Relaxed structures: AuCr4GaS8

In AuCr4GaS8, one Au atom in 4 was replaced by Co, Zn or Cd. All runs used one cell of 56 atoms, in which the atoms and the lattice relaxed.

AuCr4GaS8 (F-43m), spin-polarized, not the ground state, relaxed in PBEsol:
{"group": "F-43m", "cell": {"a": 9.949}, "sites": [["Au", "4a", 0, 0, 0], ["Cr", "16e", 0.1281, 0.1281, 0.3719], ["Ga", "4d", 0.25, 0.25, 0.75], ["S", "16e", 0.115, 0.115, 0.615], ["S", "16e", 0.1386, 0.1386, 0.1386]]}

Co substituting for Au in AuCr4GaS8 (F-43m), 1 in 4, spin-polarized, not the ground state, relaxed in PBEsol:
{"group": "P-43m", "cell": {"a": 9.913}, "sites": [["Au", "3c", 0, 0.5, 0.5], ["Co", "1a", 0, 0, 0], ["Cr", "4e", 0.3707, 0.3707, 0.3707], ["Cr", "12i", 0.1258, 0.1258, 0.3697], ["Ga", "4e", 0.2513, 0.2513, 0.7487], ["S", "4e", 0.1296, 0.1296, 0.1296], ["S", "4e", 0.3856, 0.3856, 0.6144], ["S", "12i", 0.1161, 0.1161, 0.613], ["S", "12i", 0.1365, 0.3593, 0.3593]]}

Co substituting for Au in AuCr4GaS8 (F-43m), 1 in 4, spin-polarized, not the ground state, relaxed in r2SCAN:
{"group": "P-43m", "cell": {"a": 10.048}, "sites": [["Au", "3c", 0, 0.5, 0.5], ["Co", "1a", 0, 0, 0], ["Cr", "4e", 0.3706, 0.3706, 0.3706], ["Cr", "12i", 0.1264, 0.1264, 0.3705], ["Ga", "4e", 0.2516, 0.2516, 0.7484], ["S", "4e", 0.1312, 0.1312, 0.1312], ["S", "4e", 0.3842, 0.3842, 0.6158], ["S", "12i", 0.1173, 0.1173, 0.6148], ["S", "12i", 0.1366, 0.36, 0.36]]}

Zn substituting for Au in AuCr4GaS8 (F-43m), 1 in 4, spin-polarized, not the ground state, relaxed in PBEsol:
{"group": "P-43m", "cell": {"a": 9.931}, "sites": [["Au", "3c", 0, 0.5, 0.5], ["Cr", "4e", 0.3711, 0.3711, 0.3711], ["Cr", "12i", 0.1265, 0.1265, 0.3717], ["Ga", "4e", 0.2518, 0.2518, 0.7482], ["S", "4e", 0.1342, 0.1342, 0.1342], ["S", "4e", 0.386, 0.386, 0.614], ["S", "12i", 0.1156, 0.1156, 0.6135], ["S", "12i", 0.1373, 0.3602, 0.3602], ["Zn", "1a", 0, 0, 0]]}

Zn substituting for Au in AuCr4GaS8 (F-43m), 1 in 4, spin-polarized, not the ground state, relaxed in r2SCAN:
{"group": "P-43m", "cell": {"a": 10.056}, "sites": [["Au", "3c", 0, 0.5, 0.5], ["Cr", "4e", 0.3709, 0.3709, 0.3709], ["Cr", "12i", 0.1266, 0.1266, 0.3714], ["Ga", "4e", 0.2518, 0.2518, 0.7482], ["S", "4e", 0.1333, 0.1333, 0.1333], ["S", "4e", 0.3844, 0.3844, 0.6156], ["S", "12i", 0.117, 0.117, 0.6149], ["S", "12i", 0.137, 0.3603, 0.3603], ["Zn", "1a", 0, 0, 0]]}

Cd substituting for Au in AuCr4GaS8 (F-43m), 1 in 4, spin-polarized, not the ground state, relaxed in PBEsol:
{"group": "P-43m", "cell": {"a": 9.967}, "sites": [["Au", "3c", 0, 0.5, 0.5], ["Cd", "1a", 0, 0, 0], ["Cr", "4e", 0.3721, 0.3721, 0.3721], ["Cr", "12i", 0.1283, 0.1283, 0.3747], ["Ga", "4e", 0.2513, 0.2513, 0.7487], ["S", "4e", 0.1413, 0.1413, 0.1413], ["S", "4e", 0.3858, 0.3858, 0.6142], ["S", "12i", 0.1147, 0.1147, 0.6151], ["S", "12i", 0.1389, 0.3618, 0.3618]]}

Cd substituting for Au in AuCr4GaS8 (F-43m), 1 in 4, spin-polarized, not the ground state, relaxed in r2SCAN:
{"group": "P-43m", "cell": {"a": 10.094}, "sites": [["Au", "3c", 0, 0.5, 0.5], ["Cd", "1a", 0, 0, 0], ["Cr", "4e", 0.3719, 0.3719, 0.3719], ["Cr", "12i", 0.1285, 0.1285, 0.3743], ["Ga", "4e", 0.2515, 0.2515, 0.7485], ["S", "4e", 0.1406, 0.1406, 0.1406], ["S", "4e", 0.3843, 0.3843, 0.6157], ["S", "12i", 0.1162, 0.1162, 0.6164], ["S", "12i", 0.1386, 0.362, 0.362]]}
